Relaxed surfaces of TiO2 (P42/mnm)

Miller indices refer to the conventional cell with roughly a = 4.6 Å, c = 3.0 Å. A slab's termination, or an adsorbate's site, needn't be the most stable one. Unless it was free, the lattice is the bulk crystal's, which may come from another functional.

A (100) slab with NH3 added as an adsorbate (H3NO32Ti16), relaxed in r2SCAN+U with the first 16 atoms held:
52
Lattice="5.9336 4.5967 0 -5.9336 4.5967 0 0 0 23.3897" pbc="T T F"
O -4.457 3.916 6.053
O -1.49 3.915 6.053
O 1.477 3.915 6.053
O 4.443 3.914 6.054
Ti -2.973 4.42 7.02
Ti -0.006 4.419 7.02
Ti 2.961 4.42 7.02
Ti -0.006 9.017 7.021
O -4.456 5.621 7.803
O -1.491 5.621 7.802
O 1.476 5.62 7.802
O 4.445 5.62 7.801
O -2.973 3.231 8.417
O -0.006 3.231 8.417
O 2.961 3.232 8.417
O -0.006 7.828 8.417
Ti 1.484 6.76 9.247
Ti -1.488 2.166 9.274
Ti 1.478 2.162 9.27
Ti -1.504 6.767 9.266
O -2.978 5.941 10.14
O -0.006 5.948 10.135
O 2.964 5.949 10.15
O -0.006 1.341 10.153
O -4.462 3.631 10.74
O -1.487 3.659 10.719
O 1.494 3.646 10.756
O 4.435 3.633 10.757
Ti -2.948 4.409 11.596
Ti 0.061 4.554 11.615
Ti -0.039 9.016 11.573
Ti 2.893 4.548 11.714
O -1.491 5.537 12.447
O -4.465 5.516 12.455
O 1.472 5.527 12.46
O 4.453 5.515 12.468
O -0.03 3.313 13.047
O -2.936 3.289 13.075
O -0.032 7.915 13.125
O 2.955 3.326 13.177
Ti 1.409 2.187 13.726
Ti -1.418 6.721 13.808
Ti -1.5 2.108 13.852
Ti 1.502 7.013 14.241
O 0.016 1.65 14.819
O -0.064 6.143 14.843
O -3.022 6.135 14.851
O 3.006 6.168 14.873
H -3.293 5.227 15.211
N -4.303 3.837 15.596
H -5.141 4.388 15.767
H -3.94 3.514 16.488
